Relaxed crystal structures

CrNbO5 (P4/nmm), relaxed in r2SCAN+U+rVV10:
{"group": "P4/nmm", "origin": 2, "cell": {"a": 6.71, "c": 4.029}, "sites": [["Cr", "2a", 0.75, 0.25, 0], ["Nb", "2c", 0.25, 0.25, 0.3002], ["O", "2c", 0.25, 0.25, 0.7447], ["O", "8i", 0.25, 0.5439, 0.2382]]}

CrNbO5 (P4/n), relaxed in r2SCAN+U+rVV10:
{"group": "P4/n", "origin": 2, "cell": {"a": 6.648, "c": 4.029}, "sites": [["Cr", "2a", 0.75, 0.25, 0], ["Nb", "2c", 0.25, 0.25, 0.3015], ["O", "2c", 0.25, 0.25, 0.7453], ["O", "8g", 0.2868, 0.5446, 0.2374]]}

CrNbO5 (P-1), relaxed in r2SCAN+U+rVV10:
{"group": "P-1", "cell": {"a": 6.666, "b": 4.811, "c": 5.347, "alpha": 92.57, "beta": 105.53, "gamma": 65.8}, "sites": [["Cr", "2i", 0.2818, 0.1282, 0.2495], ["Nb", "2i", 0.2809, 0.651, 0.7414], ["O", "2i", 0.0212, 0.095, 0.2499], ["O", "2i", 0.2204, 0.3113, 0.9797], ["O", "2i", 0.209, 0.4553, 0.452], ["O", "2i", 0.5918, 0.1103, 0.3757], ["O", "2i", 0.5904, 0.2774, 0.8708]]}

CrNbO5 (P-1), relaxed in r2SCAN+U+rVV10:
{"group": "P-1", "cell": {"a": 14.147, "b": 9.549, "c": 5.422, "alpha": 90, "beta": 79.53, "gamma": 99.75}, "sites": [["Cr", "1a", 0, 0, 0], ["Cr", "1c", 0, 0.5, 0], ["Cr", "2i", 0.0009, 0.2518, 0.4981], ["Cr", "2i", 0.3878, 0.4314, 0.3399], ["Cr", "2i", 0.387, 1.0122, 0.8407], ["Nb", "2i", 0.1886, 0.0422, 0.5845], ["Nb", "2i", 0.1892, 0.5441, 0.5905], ["Nb", "2i", 0.1895, 0.3023, 0.0843], ["Nb", "2i", 0.188, 0.8008, 0.0907], ["O", "2i", 0.0485, 0.1716, 0.191], ["O", "2i", 0.0462, 0.6701, 0.192], ["O", "2i", 0.0481, 0.1024, 0.6913], ["O", "2i", 0.0467, 0.6034, 0.6918], ["O", "2i", 0.1262, 0.3738, 0.4463], ["O", "2i", 0.1255, 0.8712, 0.4473], ["O", "2i", 0.1265, 0.4421, 0.9469], ["O", "2i", 0.1252, 0.9392, 0.9467], ["O", "2i", 0.2184, 0.2088, 0.7975], ["O", "2i", 0.2197, 0.7078, 0.8014], ["O", "2i", 0.2185, 0.1506, 0.2976], ["O", "2i", 0.2196, 0.6526, 0.3013], ["O", "2i", 0.313, 0.411, 0.1152], ["O", "2i", 0.3109, 0.9177, 0.0994], ["O", "2i", 0.3119, 0.4886, 0.5982], ["O", "2i", 0.312, 0.9953, 0.6164], ["O", "2i", 0.4817, 0.5447, 0.251], ["O", "2i", 0.4161, 0.2864, 0.4032], ["O", "2i", 0.4159, 0.1714, 0.9033], ["O", "2i", 0.4806, 0.9453, 0.7516]]}

CrNbO5 (Pnma), relaxed in r2SCAN+U+rVV10:
{"group": "Pnma", "cell": {"a": 11.754, "b": 5.596, "c": 6.904}, "sites": [["Nb", "4c", 0.0577, 0.25, 0.3428], ["Cr", "4c", 0.346, 0.25, 0.5344], ["O", "4b", 0, 0, 0.5], ["O", "8d", 0.1254, -0.0003, 0.1535], ["O", "4c", 0.2056, 0.25, 0.4701], ["O", "4c", 0.424, 0.25, 0.3257]]}

CrNbO5 (P21/c), relaxed in r2SCAN+U+rVV10:
{"group": "P2_1/c", "cell": {"a": 4.044, "b": 12.017, "c": 7.379, "beta": 89.86}, "sites": [["Cr", "4e", 0.8803, 0.086, 0.1266], ["Nb", "4e", 0.9272, 0.1155, 0.6201], ["O", "4e", 0.4983, 0.088, 0.1262], ["O", "4e", 0.4882, 0.1111, 0.6254], ["O", "4e", -0.0024, 0.9321, 0.1177], ["O", "4e", 0.0068, 0.9334, 0.6328], ["O", "4e", -0.009, 0.2314, 0.1243]]}

CrNbO5 (P21), relaxed in r2SCAN+U+rVV10:
{"group": "P2_1", "cell": {"a": 3.905, "b": 5.911, "c": 7.017, "beta": 90.73}, "sites": [["Cr", "2a", 0.0991, 0.222, 0.8668], ["Nb", "2a", 0.9517, 0.7693, 0.6346], ["O", "2a", 0.4962, 0.2056, 0.8868], ["O", "2a", 0.4913, 0.7866, 0.6062], ["O", "2a", 0.0013, 0.8923, 0.9122], ["O", "2a", 0.007, 0.1083, 0.6247], ["O", "2a", 0.0056, 0.4847, 0.7453]]}

CrNbO5 (P21/m), relaxed in r2SCAN+U+rVV10:
{"group": "P2_1/m", "cell": {"a": 8.342, "b": 5.456, "c": 4.018, "beta": 90.55}, "sites": [["Cr", "2e", 0.9849, 0.25, 0.114], ["Nb", "2e", 0.3474, 0.25, 0.9349], ["O", "2e", 0.9716, 0.25, 0.4981], ["O", "2e", 0.3282, 0.25, 0.4928], ["O", "4f", 0.1433, 0.0192, 0.0104], ["O", "2b", 0.5, 0, 0]]}

CrNbO5 (C2), relaxed in r2SCAN+U+rVV10:
{"group": "C2", "cell": {"a": 38.56, "b": 4.804, "c": 5.56, "beta": 86.21}, "sites": [["Cr", "4c", 0.2176, 0, 0.6137], ["Cr", "4c", 0.0802, 0.6459, 0.1878], ["Cr", "4c", 0.0233, 0.2785, 0.7292], ["Nb", "4c", 0.2179, 0.4814, 0.1323], ["Nb", "4c", 0.1484, 0.995, 0.3261], ["Nb", "4c", 0.1512, 0.5003, 0.8121], ["O", "4c", 0.2357, 0.6872, 0.398], ["O", "4c", 0.2364, 0.8144, 0.9013], ["O", "4c", 0.1993, 0.3193, 0.8302], ["O", "4c", 0.1988, 0.1784, 0.3296], ["O", "4c", 0.1724, 0.6847, 0.1384], ["O", "4c", 0.172, 0.808, 0.6343], ["O", "4c", 0.1373, 0.2895, 0.563], ["O", "4c", 0.1397, 0.193, 0.0625], ["O", "4c", 0.1069, 0.6532, 0.9231], ["O", "4c", 0.1062, 0.7977, 0.3977], ["O", "4c", 0.0457, 0.8076, 0.1609], ["O", "4c", 0.0713, 0.3383, 0.2628], ["O", "4c", 0.0602, 0.1443, 0.737], ["O", "4c", 0.0275, 0.5995, 0.6902], ["O", "2a", 0, 0.2134, 0], ["O", "2b", 0, 0.1368, 0.5]]}

CrNbO5 (P1), relaxed in r2SCAN+U+rVV10:
{"group": "P1", "cell": {"a": 32.271, "b": 4.769, "c": 5.522, "alpha": 90.22, "beta": 91.84, "gamma": 85.66}, "sites": [["Nb", "1a", 0, 0, 0], ["Nb", "1a", -0.0001, 0.4972, 0.5001], ["Nb", "1a", 0.1546, 0.9185, 0.3856], ["Nb", "1a", 0.1586, 0.4354, 0.8896], ["Nb", "1a", 0.8456, 0.0745, 0.5873], ["Nb", "1a", 0.8396, 0.5662, 0.0863], ["Nb", "1a", 0.2621, 0.8522, 0.5747], ["Nb", "1a", 0.2647, 0.3709, 0.0773], ["Nb", "1a", 0.3494, 0.8296, 0.2379], ["Nb", "1a", 0.3496, 0.3144, 0.7301], ["Cr", "1a", 0.0782, 0.977, 0.7129], ["Cr", "1a", 0.0772, 0.4529, 0.2033], ["Cr", "1a", 0.9211, 0.0274, 0.2617], ["Cr", "1a", 0.9218, 0.545, 0.7763], ["Cr", "1a", 0.4331, 0.1259, 0.0967], ["Cr", "1a", 0.5041, 0.4741, 0.6194], ["Cr", "1a", 0.5593, 0.4326, 0.1353], ["Cr", "1a", 0.7595, 0.4536, 0.7052], ["Cr", "1a", 0.6882, 0.8806, 0.1782], ["Cr", "1a", 0.633, 0.8932, 0.6639], ["O", "1a", 0.0217, 0.305, 0.1999], ["O", "1a", 0.0221, 0.1722, 0.7006], ["O", "1a", 0.9774, 0.6983, 0.7787], ["O", "1a", 0.9772, 0.8249, 0.2775], ["O", "1a", 0.0538, 0.6599, 0.4975], ["O", "1a", 0.0538, 0.785, 0.9952], ["O", "1a", 0.9456, 0.3377, 0.478], ["O", "1a", 0.9459, 0.2171, -0.0216], ["O", "1a", 0.0968, 0.2565, 0.9141], ["O", "1a", 0.0974, 0.1299, 0.4175], ["O", "1a", 0.902, 0.7421, 0.0602], ["O", "1a", 0.9018, 0.866, 0.5576], ["O", "1a", 0.1304, 0.6136, 0.2111], ["O", "1a", 0.1296, 0.7509, 0.7176], ["O", "1a", 0.8692, 0.3822, 0.7691], ["O", "1a", 0.8698, 0.2538, 0.2593], ["O", "1a", 0.1694, 0.2227, 0.6257], ["O", "1a", 0.1685, 0.1098, 0.1211], ["O", "1a", 0.8279, 0.7899, 0.3434], ["O", "1a", 0.8305, 0.886, 0.8519], ["O", "1a", 0.2113, 0.5562, -0.0205], ["O", "1a", 0.2087, 0.7392, 0.4839], ["O", "1a", 0.2512, 0.1821, 0.3421], ["O", "1a", 0.251, 0.0644, 0.84], ["O", "1a", 0.2902, 0.5314, 0.7428], ["O", "1a", 0.2895, 0.6783, 0.2472], ["O", "1a", 0.3227, 0.1605, 0.0603], ["O", "1a", 0.323, 0.0181, 0.5616], ["O", "1a", 0.3631, 0.5176, 0.4696], ["O", "1a", 0.3613, 0.626, 0.9688], ["O", "1a", 0.4027, 0.1392, 0.8292], ["O", "1a", 0.4008, -0.0085, 0.3076], ["O", "1a", 0.4743, 0.9382, 0.0704], ["O", "1a", 0.4439, 0.429, 0.1735], ["O", "1a", 0.4601, 0.6332, 0.6394], ["O", "1a", 0.4987, 0.1513, 0.608], ["O", "1a", 0.5352, 0.557, 0.868], ["O", "1a", 0.5301, 0.581, 0.3689], ["O", "1a", 0.6048, 0.527, 0.1549], ["O", "1a", 0.5605, 0.1047, 0.1446], ["O", "1a", 0.7878, 0.4413, 0.9839], ["O", "1a", 0.7936, 0.2924, 0.5038], ["O", "1a", 0.7186, 0.3023, 0.7196], ["O", "1a", 0.7483, 0.7667, 0.6283], ["O", "1a", 0.7322, 0.9957, 0.1628], ["O", "1a", 0.6936, 0.5522, 0.1837], ["O", "1a", 0.6573, 0.9978, 0.9298], ["O", "1a", 0.6617, 0.0108, 0.4287], ["O", "1a", 0.5874, 0.0315, 0.6462], ["O", "1a", 0.6323, 0.5661, 0.6562]]}

CrNbO5 (C2), relaxed in r2SCAN+U+rVV10:
{"group": "C2", "cell": {"a": 38.972, "b": 4.784, "c": 5.573, "beta": 86.09}, "sites": [["Cr", "4c", 0.2179, 0, 0.6145], ["Cr", "4c", 0.0819, 0.6459, 0.1869], ["Cr", "4c", 0.0224, 0.1181, 0.7344], ["Nb", "4c", 0.2182, 0.481, 0.1336], ["Nb", "4c", 0.1491, 0.9936, 0.329], ["Nb", "4c", 0.1522, 0.4997, 0.8145], ["O", "4c", 0.2359, 0.6884, 0.3975], ["O", "4c", 0.2366, 0.8131, 0.9006], ["O", "4c", 0.1997, 0.3176, 0.8328], ["O", "4c", 0.1991, 0.1796, 0.3323], ["O", "4c", 0.1733, 0.6865, 0.1395], ["O", "4c", 0.1729, 0.8063, 0.6348], ["O", "4c", 0.1381, 0.2865, 0.5682], ["O", "4c", 0.1406, 0.1959, 0.0679], ["O", "4c", 0.1086, 0.6609, 0.9249], ["O", "4c", 0.1074, 0.7942, 0.4], ["O", "4c", 0.0478, 0.8142, 0.1649], ["O", "4c", 0.073, 0.3368, 0.256], ["O", "4c", 0.0597, 0.242, 0.73], ["O", "4c", 0.025, 0.7937, 0.7052], ["O", "2a", 0, 0.2211, 0], ["O", "2b", 0, 0.2545, 0.5]]}

CrNbO5 (Pbcm), relaxed in r2SCAN+U+rVV10:
{"group": "Pbcm", "cell": {"a": 4.027, "b": 11.707, "c": 6.724}, "sites": [["Cr", "4c", 0.1225, 0.25, 0], ["Nb", "4d", 0.0619, 0.5291, 0.25], ["O", "4c", 0.5064, 0.25, 0], ["O", "4d", -0.0011, 0.2049, 0.25], ["O", "4d", 0.4973, 0.0316, 0.25], ["O", "8e", 0.0085, 0.0982, 0.5453]]}
